Relaxed structures from a DFT study of these cases:
- a 2-atom Al cluster on hydroxylated α-Al2O3(0001), with 15.3 bridging OH per nm²
- a single Al adatom on hydroxylated α-Al2O3(0001), with 15.3 bridging OH per nm²
- a 3-atom Al cluster on hydroxylated α-Al2O3(0001), with 15.3 bridging OH per nm²
- a 4-atom Al cluster on hydroxylated α-Al2O3(0001), with 15.3 bridging OH per nm²
- a 5-atom Al cluster on hydroxylated α-Al2O3(0001), with 15.3 bridging OH per nm²
- a 6-atom Al cluster on hydroxylated α-Al2O3(0001), with 15.3 bridging OH per nm²

They can include metastable forms and reference structures, such as a clean host or a free molecule. Learned potentials proposed many of the starting structures, and made any amorphous part.

A slab (Al54H21O84, net moment 1 μB), relaxed in r2SCAN+rVV10 with the first 35 atoms held:
159
Lattice="12.5758 0 0 -6.2879 10.891 0 0 0 26" pbc="T T F"
Al 0.001 0 2
Al 8.085 1.556 2
Al 3.594 3.112 2
Al -0.897 4.668 2
Al 7.187 6.224 2
Al 2.696 7.78 2
Al -1.796 9.336 2
O 11.002 0.59 2.137
O 1.299 1.069 2.137
O 3.871 1.453 2.137
O 6.511 2.146 2.137
O 9.383 2.625 2.137
O -0.621 3.009 2.137
O 2.019 3.702 2.137
O 4.892 4.181 2.137
O 7.464 4.565 2.137
O -2.472 5.258 2.137
O 0.401 5.737 2.137
O 2.972 6.121 2.137
O 5.612 6.814 2.137
O -4.091 7.293 2.137
O -1.519 7.677 2.137
O 1.121 8.369 2.137
O 3.994 8.848 2.137
O 6.565 9.233 2.137
O -3.37 9.925 2.137
O -0.498 10.404 2.137
O 2.074 10.788 2.137
Al 5.39 1.038 3.002
Al 0.899 2.594 3.002
Al 8.984 4.149 3.002
Al 4.492 5.705 3.002
Al 0.001 7.261 3.002
Al -4.49 8.817 3.002
Al 3.594 10.373 3.002
Al 2.694 0.517 3.277
Al 10.778 2.075 3.278
Al 6.293 3.63 3.279
Al 1.796 5.187 3.273
Al -2.695 6.742 3.277
Al 5.393 8.299 3.281
Al 0.9 9.858 3.278
O 4.28 0.067 4.282
O 6.792 0.561 4.281
O 9.598 0.932 4.277
O -0.214 1.617 4.278
O 2.3 2.111 4.266
O 5.112 2.49 4.279
O 7.869 3.175 4.28
O 10.382 3.669 4.272
O 0.614 4.048 4.277
O 3.377 4.732 4.287
O 5.888 5.226 4.281
O 8.697 5.599 4.276
O -1.118 6.296 4.266
O 1.405 6.792 4.278
O 4.202 7.151 4.287
O 6.97 7.841 4.277
O -3.09 8.341 4.276
O -0.283 8.717 4.284
O 2.476 9.402 4.285
O 4.992 9.892 4.278
O -4.776 10.265 4.273
Al 3.603 3.094 5.14
Al 8.092 1.558 5.162
Al -0.914 4.671 5.15
Al 7.192 6.221 5.16
Al 2.696 7.792 5.155
Al -1.804 9.341 5.158
Al 6.292 10.881 5.159
Al 5.401 1.033 5.62
Al 0.883 2.565 5.594
Al 8.981 4.15 5.62
Al 4.505 5.705 5.608
Al -0.016 7.295 5.591
Al -4.49 8.816 5.612
Al 3.601 10.38 5.618
O 2.223 3.564 6.425
O 0.199 5.669 6.41
O 8.37 0.124 6.468
O 11.193 0.483 6.468
O 1.122 0.956 6.455
O 3.88 1.674 6.465
O 6.698 2.035 6.478
O 9.204 2.522 6.47
O -0.601 3.245 6.461
O 4.693 4.084 6.492
O 7.457 4.787 6.467
O -2.279 5.142 6.459
O 2.953 6.332 6.488
O 5.796 6.701 6.469
O 8.296 7.182 6.459
O -1.521 7.903 6.47
O 1.304 8.241 6.506
O 3.816 8.732 6.463
O 6.573 9.457 6.464
O -3.183 9.815 6.464
O -0.67 10.291 6.479
Al 1.747 5.13 7.156
Al 2.7 0.513 7.41
Al 10.795 2.09 7.41
Al 6.299 3.631 7.415
Al -2.714 6.724 7.388
Al 5.42 8.306 7.404
Al 0.921 9.863 7.4
Al -0.011 0.028 7.733
Al 8.078 1.583 7.739
Al 3.588 3.114 7.718
Al 7.162 6.242 7.739
Al 2.729 7.805 7.742
Al -1.817 9.345 7.725
Al -0.866 4.696 7.751
O 0.722 4.41 8.535
O 6.946 0.438 8.616
O 9.619 1.122 8.584
O -0.404 1.559 8.607
O 2.435 2.032 8.573
O 5.106 2.676 8.584
O 7.662 3.102 8.63
O -2.007 3.578 8.599
O 3.154 4.715 8.643
O 6.02 5.119 8.61
O 8.698 5.755 8.563
O -1.354 6.218 8.604
O 4.26 7.312 8.557
O 6.781 7.773 8.621
O -2.956 8.224 8.588
O -0.264 8.848 8.625
O 2.294 9.332 8.612
O 5.141 9.787 8.597
O -4.763 10.462 8.586
O -2.208 10.868 8.618
H 4.819 0.605 8.67
H 0.355 2.163 8.654
H 8.408 3.725 8.675
H 3.932 5.315 8.673
H -0.736 6.955 8.662
H 7.541 8.377 8.665
H 3.04 9.956 8.665
O 1.673 6.761 8.866
H 0.967 7.371 9.14
H 7.321 0.188 9.465
H 9.796 1.356 9.498
H 2.622 1.796 9.494
H 5.263 2.842 9.514
H -1.734 3.341 9.494
H 6.356 4.866 9.475
H 8.917 5.914 9.483
H 4.388 7.499 9.489
H -2.686 7.99 9.481
H -0.221 9.229 9.509
H 5.473 9.541 9.464
H -4.619 10.73 9.499
Al 1.697 5.12 9.828
H 1.981 1.405 11.159
Al 1.323 2.784 11.738
Al -0.308 6.125 11.842
Al -1.076 3.659 12.141
Al 2.015 5.126 12.344

A slab (Al54H21O84, net moment 1 μB), relaxed in r2SCAN+rVV10 with the first 35 atoms held:
159
Lattice="12.5758 0 0 -6.2879 10.891 0 0 0 26" pbc="T T F"
Al 0.001 0 2
Al 8.085 1.556 2
Al 3.594 3.112 2
Al -0.897 4.668 2
Al 7.187 6.224 2
Al 2.696 7.78 2
Al -1.796 9.336 2
O 11.002 0.59 2.137
O 1.299 1.069 2.137
O 3.871 1.453 2.137
O 6.511 2.146 2.137
O 9.383 2.625 2.137
O -0.621 3.009 2.137
O 2.019 3.702 2.137
O 4.892 4.181 2.137
O 7.464 4.565 2.137
O -2.472 5.258 2.137
O 0.401 5.737 2.137
O 2.972 6.121 2.137
O 5.612 6.814 2.137
O -4.091 7.293 2.137
O -1.519 7.677 2.137
O 1.121 8.369 2.137
O 3.994 8.848 2.137
O 6.565 9.233 2.137
O -3.37 9.925 2.137
O -0.498 10.404 2.137
O 2.074 10.788 2.137
Al 5.39 1.038 3.002
Al 0.899 2.594 3.002
Al 8.984 4.149 3.002
Al 4.492 5.705 3.002
Al 0.001 7.261 3.002
Al -4.49 8.817 3.002
Al 3.594 10.373 3.002
Al 2.694 0.519 3.285
Al 10.783 2.072 3.282
Al 6.286 3.629 3.278
Al 1.798 5.187 3.282
Al -2.692 6.745 3.28
Al 5.389 8.302 3.281
Al 0.9 9.851 3.282
O 4.279 0.062 4.283
O 6.787 0.556 4.278
O 9.597 0.935 4.276
O -0.217 1.626 4.287
O 2.295 2.114 4.277
O 5.106 2.486 4.278
O 7.867 3.177 4.282
O 10.379 3.673 4.284
O 0.612 4.045 4.28
O 3.381 4.73 4.275
O 5.896 5.223 4.279
O 8.694 5.598 4.28
O -1.117 6.289 4.281
O 1.4 6.782 4.276
O 4.212 7.153 4.276
O 6.973 7.849 4.275
O -3.091 8.337 4.285
O -0.283 8.71 4.278
O 2.482 9.399 4.279
O 4.996 9.898 4.277
O -4.772 10.27 4.282
Al 8.085 1.548 5.138
Al 3.589 3.107 5.148
Al 7.183 6.236 5.131
Al 0.004 0.003 5.169
Al -0.893 4.671 5.15
Al 2.698 7.776 5.161
Al -1.79 9.335 5.162
Al 5.378 1.02 5.614
Al 0.895 2.595 5.627
Al 8.986 4.144 5.597
Al 4.486 5.707 5.603
Al 0.011 7.264 5.61
Al -4.485 8.835 5.615
Al 3.599 10.366 5.614
O 8.355 0.108 6.451
O 11.183 0.482 6.466
O 1.108 0.964 6.478
O 3.861 1.667 6.463
O 6.692 2.027 6.466
O 9.183 2.516 6.468
O -0.635 3.248 6.477
O 2.203 3.6 6.466
O 4.709 4.068 6.456
O 7.468 4.763 6.49
O -2.31 5.164 6.473
O 0.212 5.634 6.464
O 2.979 6.337 6.453
O 5.816 6.704 6.456
O 8.299 7.174 6.46
O -1.508 7.906 6.468
O 1.311 8.25 6.467
O 3.821 8.734 6.452
O 6.571 9.451 6.465
O -3.173 9.823 6.474
O -0.673 10.282 6.478
Al 2.677 0.51 7.442
Al 10.776 2.073 7.405
Al 6.273 3.611 7.358
Al 1.803 5.199 7.421
Al -2.687 6.786 7.366
Al 5.401 8.325 7.395
Al 0.919 9.822 7.406
Al 8.069 1.501 7.694
Al 3.564 3.094 7.711
Al -0.896 4.704 7.714
Al 7.184 6.212 7.684
Al 2.743 7.771 7.742
Al -1.799 9.352 7.745
Al 12.541 0.04 7.76
H 5.062 5.477 8.421
H 5.321 1.69 8.516
H 8.574 3.473 8.503
O 3.236 4.654 8.538
O 4.298 7.319 8.535
O 6.912 0.436 8.569
O 9.601 1.124 8.562
O -0.455 1.581 8.615
O 2.448 1.996 8.606
O 5.152 2.652 8.594
O 7.692 3.079 8.633
O 10.418 3.639 8.554
O 0.602 4.25 8.607
H 9.195 4.956 8.589
O 5.968 5.128 8.587
O -1.398 6.184 8.607
O 1.645 6.648 8.636
O 6.858 7.747 8.627
O -2.965 8.22 8.551
H 7.599 8.386 8.554
O -0.264 8.816 8.625
O 2.28 9.295 8.6
O 5.144 9.774 8.591
O -4.79 10.442 8.579
O -2.187 10.88 8.586
H 0.293 2.194 8.706
O 8.678 5.781 8.675
H 0.829 7.148 8.74
H 3.021 9.914 8.703
H -0.873 6.933 8.901
H 4.116 0.208 9.533
H 7.066 0.37 9.521
H 9.716 1.283 9.506
H 2.72 1.874 9.536
H 10.526 3.484 9.506
H 0.716 4.583 9.501
H 3.197 4.734 9.501
H 4.416 7.402 9.497
H -2.974 7.997 9.496
H -0.114 9.167 9.508
H 5.384 9.547 9.511
H -4.696 10.511 9.535
Al 5.828 5.159 10.664
Al 5.027 2.615 10.841
Al 7.697 3.155 10.777
Al 8.536 5.725 10.77
Al 6.735 7.699 10.857

A slab (Al54H21O84, net moment 1 μB), relaxed in r2SCAN+rVV10 with the first 35 atoms held:
159
Lattice="12.5758 0 0 -6.2879 10.891 0 0 0 26" pbc="T T F"
Al 0.001 0 2
Al 8.085 1.556 2
Al 3.594 3.112 2
Al -0.897 4.668 2
Al 7.187 6.224 2
Al 2.696 7.78 2
Al -1.796 9.336 2
O 11.002 0.59 2.137
O 1.299 1.069 2.137
O 3.871 1.453 2.137
O 6.511 2.146 2.137
O 9.383 2.625 2.137
O -0.621 3.009 2.137
O 2.019 3.702 2.137
O 4.892 4.181 2.137
O 7.464 4.565 2.137
O -2.472 5.258 2.137
O 0.401 5.737 2.137
O 2.972 6.121 2.137
O 5.612 6.814 2.137
O -4.091 7.293 2.137
O -1.519 7.677 2.137
O 1.121 8.369 2.137
O 3.994 8.848 2.137
O 6.565 9.233 2.137
O -3.37 9.925 2.137
O -0.498 10.404 2.137
O 2.074 10.788 2.137
Al 5.39 1.038 3.002
Al 0.899 2.594 3.002
Al 8.984 4.149 3.002
Al 4.492 5.705 3.002
Al 0.001 7.261 3.002
Al -4.49 8.817 3.002
Al 3.594 10.373 3.002
Al 2.695 0.515 3.281
Al 10.777 2.072 3.28
Al 6.292 3.63 3.281
Al 1.797 5.188 3.271
Al -2.696 6.746 3.279
Al 5.394 8.299 3.282
Al 0.898 9.858 3.281
O 4.276 0.07 4.285
O 6.789 0.561 4.281
O 9.598 0.931 4.282
O -0.216 1.615 4.282
O 2.296 2.112 4.274
O 5.109 2.492 4.28
O 7.869 3.177 4.282
O 10.38 3.665 4.271
O 0.614 4.042 4.274
O 3.379 4.733 4.281
O 5.892 5.227 4.283
O 8.7 5.599 4.277
O -1.116 6.293 4.266
O 1.402 6.785 4.277
O 4.21 7.156 4.276
O 6.972 7.843 4.282
O -3.093 8.341 4.278
O -0.286 8.714 4.282
O 2.477 9.405 4.282
O 4.99 9.893 4.283
O -4.776 10.266 4.278
Al 3.6 3.101 5.138
Al -0.912 4.667 5.124
Al 2.7 7.792 5.142
Al 8.086 1.556 5.162
Al 7.2 6.227 5.162
Al -1.805 9.341 5.167
Al 6.291 10.878 5.161
Al 5.392 1.034 5.624
Al 0.882 2.562 5.597
Al 8.977 4.147 5.62
Al 4.521 5.71 5.597
Al -0.021 7.289 5.595
Al -4.487 8.816 5.623
Al 3.594 10.38 5.624
O 2.21 3.587 6.433
O -2.281 5.151 6.446
O 0.199 5.631 6.414
O 2.983 6.348 6.443
O 8.361 0.122 6.474
O 11.188 0.479 6.484
O 1.115 0.953 6.464
O 3.865 1.686 6.468
O 6.691 2.041 6.473
O 9.199 2.517 6.471
O -0.62 3.225 6.461
O 4.693 4.089 6.488
O 7.46 4.791 6.467
O 5.8 6.705 6.47
O 8.307 7.184 6.474
O -1.528 7.899 6.46
O 1.307 8.245 6.475
O 3.809 8.735 6.468
O 6.564 9.452 6.47
O -3.185 9.814 6.475
O -0.68 10.294 6.47
Al 1.788 5.194 7.151
Al 2.697 0.517 7.419
Al 10.765 2.061 7.431
Al 6.3 3.639 7.418
Al -2.682 6.741 7.415
Al 5.397 8.29 7.41
Al 0.901 9.864 7.417
Al 12.565 0.006 7.736
Al 8.058 1.579 7.739
Al 3.599 3.125 7.713
Al -0.929 4.649 7.682
Al 7.179 6.245 7.74
Al 2.683 7.807 7.722
Al -1.804 9.345 7.748
O 0.709 4.242 8.543
O -1.224 6.194 8.542
O 6.922 0.454 8.605
O 9.582 1.117 8.615
O -0.384 1.559 8.57
O 2.419 2.068 8.569
O 5.106 2.692 8.585
O 7.658 3.106 8.627
H 0.863 3.268 8.565
O -2.024 3.553 8.59
O 3.125 4.718 8.63
O 6.025 5.129 8.604
O 8.718 5.769 8.578
O 1.511 6.587 8.59
H 0.597 6.959 8.601
O 4.188 7.293 8.573
O 6.759 7.761 8.628
O -2.923 8.209 8.619
O -0.247 8.875 8.562
O 2.266 9.302 8.626
O 5.137 9.766 8.613
O -4.761 10.451 8.589
O -2.226 10.879 8.621
H 4.815 0.597 8.684
H 8.406 3.725 8.672
H 3.896 5.33 8.667
H 7.507 8.379 8.678
H 3.018 9.912 8.709
H 7.22 0.196 9.48
H 9.675 1.435 9.517
H -0.462 1.657 9.533
H 2.526 1.925 9.517
H 5.269 2.84 9.517
H -1.824 3.485 9.545
H 6.33 4.888 9.482
H 8.87 5.921 9.517
H -1.355 6.127 9.516
H 4.305 7.501 9.503
H -2.649 8.013 9.522
H -0.107 8.97 9.509
H 5.469 9.494 9.472
H -4.578 10.659 9.507
Al 1.7 5.17 9.916
Al 0.28 3.376 11.593
Al 0.246 6.674 11.819
Al -1.699 5.022 11.861
Al 2.158 5 12.418

A slab (Al54H21O84, net moment 1 μB), relaxed in r2SCAN+rVV10 with the first 35 atoms held:
159
Lattice="12.5758 0 0 -6.2879 10.891 0 0 0 26" pbc="T T F"
Al 0.001 0 2
Al 8.085 1.556 2
Al 3.594 3.112 2
Al -0.897 4.668 2
Al 7.187 6.224 2
Al 2.696 7.78 2
Al -1.796 9.336 2
O 11.002 0.59 2.137
O 1.299 1.069 2.137
O 3.871 1.453 2.137
O 6.511 2.146 2.137
O 9.383 2.625 2.137
O -0.621 3.009 2.137
O 2.019 3.702 2.137
O 4.892 4.181 2.137
O 7.464 4.565 2.137
O -2.472 5.258 2.137
O 0.401 5.737 2.137
O 2.972 6.121 2.137
O 5.612 6.814 2.137
O -4.091 7.293 2.137
O -1.519 7.677 2.137
O 1.121 8.369 2.137
O 3.994 8.848 2.137
O 6.565 9.233 2.137
O -3.37 9.925 2.137
O -0.498 10.404 2.137
O 2.074 10.788 2.137
Al 5.39 1.038 3.002
Al 0.899 2.594 3.002
Al 8.984 4.149 3.002
Al 4.492 5.705 3.002
Al 0.001 7.261 3.002
Al -4.49 8.817 3.002
Al 3.594 10.373 3.002
Al 2.694 0.516 3.281
Al 10.777 2.072 3.28
Al 6.292 3.63 3.281
Al 1.797 5.187 3.271
Al -2.696 6.745 3.28
Al 5.394 8.299 3.282
Al 0.898 9.858 3.282
O 4.276 0.068 4.281
O 6.79 0.561 4.28
O 9.597 0.932 4.281
O -0.217 1.617 4.28
O 2.295 2.112 4.269
O 5.109 2.491 4.276
O 7.869 3.178 4.283
O 10.379 3.668 4.275
O 0.611 4.045 4.273
O 3.38 4.733 4.278
O 5.893 5.228 4.282
O 8.701 5.599 4.28
O -1.117 6.292 4.271
O 1.401 6.785 4.279
O 4.21 7.157 4.275
O 6.974 7.843 4.282
O -3.09 8.339 4.279
O -0.287 8.713 4.284
O 2.477 9.403 4.282
O 4.99 9.893 4.282
O -4.776 10.264 4.276
Al 3.6 3.1 5.134
Al -0.911 4.665 5.127
Al 2.701 7.792 5.144
Al 8.086 1.556 5.162
Al 7.199 6.226 5.162
Al -1.806 9.342 5.164
Al 6.292 10.879 5.162
Al 5.392 1.035 5.623
Al 0.883 2.561 5.597
Al 8.975 4.148 5.623
Al 4.52 5.707 5.597
Al -0.02 7.288 5.597
Al -4.488 8.816 5.624
Al 3.595 10.38 5.624
O 2.208 3.59 6.422
O 0.196 5.635 6.427
O 2.982 6.35 6.441
O 8.362 0.122 6.472
O 11.187 0.48 6.481
O 1.113 0.949 6.456
O 3.864 1.68 6.458
O 6.69 2.041 6.474
O 9.199 2.518 6.472
O -0.62 3.229 6.461
O 4.693 4.085 6.481
O 7.46 4.792 6.474
O -2.283 5.153 6.463
O 5.8 6.707 6.467
O 8.308 7.183 6.476
O -1.523 7.893 6.476
O 1.305 8.244 6.481
O 3.807 8.736 6.47
O 6.564 9.45 6.472
O -3.184 9.813 6.474
O -0.677 10.292 6.466
Al 1.792 5.193 7.152
Al 2.692 0.516 7.427
Al 10.765 2.059 7.43
Al 6.294 3.636 7.429
Al -2.686 6.739 7.423
Al 5.395 8.293 7.412
Al 0.905 9.864 7.411
Al 12.567 0.007 7.736
Al 8.055 1.583 7.738
Al 3.598 3.111 7.702
Al -0.921 4.646 7.686
Al 7.17 6.245 7.734
Al 2.684 7.804 7.728
Al -1.801 9.351 7.739
O 2.417 2.06 8.546
O 0.717 4.242 8.549
O 6.923 0.451 8.603
O 9.58 1.114 8.609
O -0.391 1.56 8.562
O 5.101 2.69 8.584
O 7.658 3.106 8.629
H 0.877 3.268 8.579
O -2.025 3.554 8.597
O 3.133 4.716 8.603
O 6.011 5.133 8.595
H 3.915 5.314 8.648
O 8.706 5.774 8.596
O -1.229 6.179 8.587
O 1.528 6.588 8.61
H 0.618 6.965 8.649
O 4.194 7.294 8.569
O 6.759 7.761 8.63
O -2.927 8.214 8.611
O -0.249 8.872 8.577
O 2.265 9.303 8.629
O 5.133 9.768 8.608
O -4.767 10.454 8.601
O -2.223 10.873 8.616
H 4.8 0.61 8.7
H 8.403 3.727 8.679
H 7.493 8.395 8.679
H 3.02 9.911 8.705
H 7.237 0.22 9.48
H 9.688 1.409 9.517
H -0.416 1.663 9.528
H 2.501 1.948 9.514
H 5.19 2.831 9.531
H -1.8 3.458 9.543
H 6.255 4.896 9.493
H -1.372 6.033 9.536
H 8.782 6.008 9.523
H 4.325 7.473 9.503
H -2.673 8.067 9.524
H -0.108 9.107 9.496
H 5.457 9.515 9.477
H -4.616 10.738 9.51
Al 1.756 5.141 9.915
Al -0.267 4.21 11.602
Al 1.019 1.98 11.848
Al 2.961 3.624 11.886
Al 1.637 5.831 12.384

A slab (Al54H21O84, net moment 1 μB), relaxed in r2SCAN+rVV10 with the first 35 atoms held:
159
Lattice="12.5758 0 0 -6.2879 10.891 0 0 0 26" pbc="T T F"
Al 0.001 0 2
Al 8.085 1.556 2
Al 3.594 3.112 2
Al -0.897 4.668 2
Al 7.187 6.224 2
Al 2.696 7.78 2
Al -1.796 9.336 2
O 11.002 0.59 2.137
O 1.299 1.069 2.137
O 3.871 1.453 2.137
O 6.511 2.146 2.137
O 9.383 2.625 2.137
O -0.621 3.009 2.137
O 2.019 3.702 2.137
O 4.892 4.181 2.137
O 7.464 4.565 2.137
O -2.472 5.258 2.137
O 0.401 5.737 2.137
O 2.972 6.121 2.137
O 5.612 6.814 2.137
O -4.091 7.293 2.137
O -1.519 7.677 2.137
O 1.121 8.369 2.137
O 3.994 8.848 2.137
O 6.565 9.233 2.137
O -3.37 9.925 2.137
O -0.498 10.404 2.137
O 2.074 10.788 2.137
Al 5.39 1.038 3.002
Al 0.899 2.594 3.002
Al 8.984 4.149 3.002
Al 4.492 5.705 3.002
Al 0.001 7.261 3.002
Al -4.49 8.817 3.002
Al 3.594 10.373 3.002
Al 2.694 0.517 3.28
Al 10.778 2.074 3.28
Al 6.292 3.631 3.282
Al 1.796 5.187 3.274
Al -2.696 6.742 3.278
Al 5.393 8.299 3.283
Al 0.9 9.858 3.28
O 4.279 0.068 4.285
O 6.79 0.558 4.283
O 9.599 0.932 4.279
O -0.214 1.619 4.277
O 2.3 2.111 4.27
O 5.112 2.49 4.282
O 7.868 3.176 4.282
O 10.38 3.668 4.272
O 0.615 4.048 4.276
O 3.378 4.734 4.287
O 5.888 5.225 4.283
O 8.698 5.599 4.278
O -1.119 6.297 4.267
O 1.405 6.79 4.278
O 4.205 7.152 4.286
O 6.97 7.843 4.279
O -3.091 8.339 4.278
O -0.283 8.717 4.286
O 2.476 9.403 4.285
O 4.992 9.892 4.279
O -4.774 10.265 4.275
Al 3.602 3.097 5.143
Al -0.914 4.671 5.144
Al 2.698 7.789 5.149
Al 8.09 1.557 5.16
Al 7.191 6.222 5.159
Al -1.806 9.34 5.157
Al -6.282 10.884 5.156
Al 5.397 1.032 5.626
Al 0.886 2.571 5.598
Al 8.978 4.149 5.622
Al 4.506 5.704 5.611
Al -0.016 7.294 5.592
Al -4.491 8.817 5.615
Al 3.602 10.38 5.618
O 2.224 3.574 6.428
O 0.198 5.669 6.409
O 8.369 0.122 6.467
O 11.192 0.484 6.465
O 1.121 0.957 6.454
O 3.873 1.675 6.468
O 6.697 2.032 6.479
O 9.202 2.519 6.469
O -0.608 3.244 6.453
O 4.692 4.084 6.497
O 7.454 4.785 6.467
O -2.28 5.143 6.458
O 2.96 6.333 6.482
O 5.797 6.703 6.469
O 8.293 7.18 6.46
O -1.524 7.899 6.471
O 1.308 8.243 6.498
O 3.819 8.731 6.462
O 6.571 9.457 6.463
O -3.183 9.814 6.466
O -0.669 10.286 6.482
Al 1.748 5.146 7.174
Al 2.7 0.512 7.417
Al 10.792 2.089 7.406
Al 6.298 3.629 7.416
Al -2.721 6.721 7.387
Al 5.421 8.306 7.403
Al 0.924 9.86 7.396
Al -0.012 0.029 7.729
Al 8.077 1.579 7.74
Al 3.584 3.119 7.727
Al -0.868 4.69 7.739
Al 7.158 6.24 7.741
Al 2.735 7.804 7.733
Al -1.817 9.342 7.727
O 0.712 4.387 8.52
O 6.945 0.43 8.614
O 9.619 1.121 8.583
O -0.401 1.565 8.601
O 2.43 2.03 8.567
H 0.356 2.173 8.614
O 5.106 2.674 8.584
O 7.66 3.096 8.632
O -2.007 3.578 8.6
O 6.021 5.116 8.616
O 8.695 5.755 8.565
O -1.353 6.211 8.609
O 4.256 7.31 8.563
O 6.778 7.773 8.621
O -2.955 8.219 8.586
O -0.259 8.823 8.621
O 2.293 9.323 8.611
O 5.14 9.789 8.598
O -4.768 10.463 8.59
O -2.207 10.86 8.623
H 4.816 0.601 8.672
H 8.406 3.718 8.679
O 3.141 4.709 8.669
H 3.914 5.315 8.697
H -0.764 6.975 8.651
H 7.538 8.378 8.665
H 3.036 9.949 8.667
O 1.655 6.735 8.806
H 0.915 7.333 9.009
H 7.309 0.185 9.469
H 9.796 1.351 9.499
H 2.531 1.829 9.507
H 5.274 2.829 9.514
H -1.699 3.337 9.484
H 6.364 4.864 9.478
H 8.915 5.902 9.487
H 4.387 7.521 9.488
H -2.715 7.995 9.491
H -0.204 9.178 9.515
H 5.473 9.55 9.467
H -4.64 10.743 9.502
Al 1.637 5.116 9.835
H 1.633 1.397 11.091
Al 0.895 2.753 11.617
Al -0.818 6.048 11.569
Al -1.449 3.626 12.237
Al 1.438 5.095 12.314

A slab (Al54H21O84, net moment 1 μB), relaxed in PBEsol with the first 35 atoms held:
159
Lattice="12.5758 0 0 -6.2879 10.891 0 0 0 26" pbc="T T F"
Al 0.001 0 2
Al 8.085 1.556 2
Al 3.594 3.112 2
Al -0.897 4.668 2
Al 7.187 6.224 2
Al 2.696 7.78 2
Al -1.796 9.336 2
O 11.002 0.59 2.137
O 1.299 1.069 2.137
O 3.871 1.453 2.137
O 6.511 2.146 2.137
O 9.383 2.625 2.137
O -0.621 3.009 2.137
O 2.019 3.702 2.137
O 4.892 4.181 2.137
O 7.464 4.565 2.137
O -2.472 5.258 2.137
O 0.401 5.737 2.137
O 2.972 6.121 2.137
O 5.612 6.814 2.137
O -4.091 7.293 2.137
O -1.519 7.677 2.137
O 1.121 8.369 2.137
O 3.994 8.848 2.137
O 6.565 9.233 2.137
O -3.37 9.925 2.137
O -0.498 10.404 2.137
O 2.074 10.788 2.137
Al 5.39 1.038 3.002
Al 0.899 2.594 3.002
Al 8.984 4.149 3.002
Al 4.492 5.705 3.002
Al 0.001 7.261 3.002
Al -4.49 8.817 3.002
Al 3.594 10.373 3.002
Al 2.694 0.52 3.297
Al 10.783 2.072 3.294
Al 6.286 3.629 3.288
Al 1.798 5.187 3.294
Al -2.693 6.745 3.291
Al 5.389 8.302 3.293
Al 0.9 9.851 3.293
O 4.278 0.063 4.293
O 6.784 0.553 4.287
O 9.599 0.934 4.285
O -0.219 1.629 4.299
O 2.292 2.113 4.288
O 5.107 2.484 4.286
O 7.866 3.179 4.289
O 10.378 3.671 4.293
O 0.614 4.046 4.291
O 3.378 4.732 4.284
O 5.893 5.221 4.287
O 8.697 5.598 4.287
O -1.118 6.293 4.291
O 1.398 6.78 4.286
O 4.213 7.153 4.285
O 6.972 7.853 4.283
O -3.092 8.336 4.295
O -0.281 8.71 4.288
O 2.481 9.4 4.289
O 4.995 9.897 4.288
O -4.77 10.271 4.293
Al 8.084 1.548 5.147
Al 7.183 6.236 5.14
Al 0.004 0.004 5.185
Al 3.588 3.106 5.159
Al -0.894 4.673 5.164
Al 2.697 7.775 5.175
Al -1.791 9.334 5.176
Al 5.376 1.017 5.626
Al 0.891 2.597 5.644
Al 8.986 4.144 5.607
Al 4.486 5.707 5.616
Al 0.011 7.265 5.622
Al -4.486 8.837 5.627
Al 3.6 10.365 5.626
O 8.353 0.106 6.469
O 11.179 0.484 6.489
O 1.106 0.966 6.501
O 3.857 1.665 6.48
O 6.692 2.027 6.478
O 9.182 2.515 6.484
O -0.641 3.253 6.502
O 2.201 3.602 6.489
O 4.708 4.063 6.469
O 7.466 4.764 6.497
O -2.311 5.167 6.487
O 0.212 5.636 6.484
O 2.979 6.336 6.474
O 5.818 6.707 6.47
O 8.298 7.174 6.473
O -1.51 7.907 6.49
O 1.313 8.248 6.487
O 3.823 8.732 6.473
O 6.571 9.455 6.484
O -3.173 9.825 6.496
O -0.671 10.278 6.5
Al 10.771 2.075 7.431
Al 6.276 3.613 7.372
Al -2.694 6.785 7.389
Al 5.405 8.327 7.417
Al 0.923 9.818 7.428
Al 2.675 0.511 7.474
Al 1.802 5.202 7.45
Al 8.065 1.499 7.713
Al 3.563 3.091 7.733
Al -0.899 4.716 7.741
Al 7.184 6.207 7.703
Al 12.534 0.047 7.793
Al 2.751 7.77 7.772
Al -1.803 9.351 7.774
H 5.038 5.486 8.439
H 5.347 1.658 8.517
H 8.602 3.472 8.515
O 6.891 0.438 8.595
O 9.595 1.119 8.599
O -0.459 1.599 8.648
O 2.445 1.996 8.648
O 5.163 2.635 8.615
O 7.695 3.089 8.649
O 10.381 3.664 8.586
O 0.598 4.245 8.642
O 3.249 4.659 8.566
H 9.225 4.936 8.61
O 5.96 5.122 8.603
O -1.397 6.203 8.644
O 4.314 7.301 8.562
O -2.988 8.223 8.579
H 7.64 8.39 8.569
O 2.283 9.302 8.631
O 5.133 9.772 8.627
O -4.793 10.431 8.61
O -2.184 10.882 8.62
H 0.299 2.224 8.726
O 8.683 5.771 8.694
O 1.643 6.649 8.675
O 6.874 7.753 8.652
O -0.262 8.783 8.656
H 3.037 9.931 8.721
H -0.855 6.992 8.846
H 0.825 7.176 8.761
H 0.714 4.623 9.529
H 3.248 4.728 9.545
H 4.453 7.383 9.536
H -2.985 7.968 9.529
H -0.104 9.15 9.543
H 5.405 9.52 9.549
H 4.151 0.264 9.57
H 7.052 0.402 9.562
H 9.675 1.335 9.55
H 2.777 1.868 9.575
H 10.466 3.51 9.556
H -4.696 10.518 9.574
Al 5.816 5.14 10.672
Al 5.021 2.586 10.795
Al 7.707 3.141 10.778
Al 8.527 5.732 10.773
Al 6.722 7.701 10.824
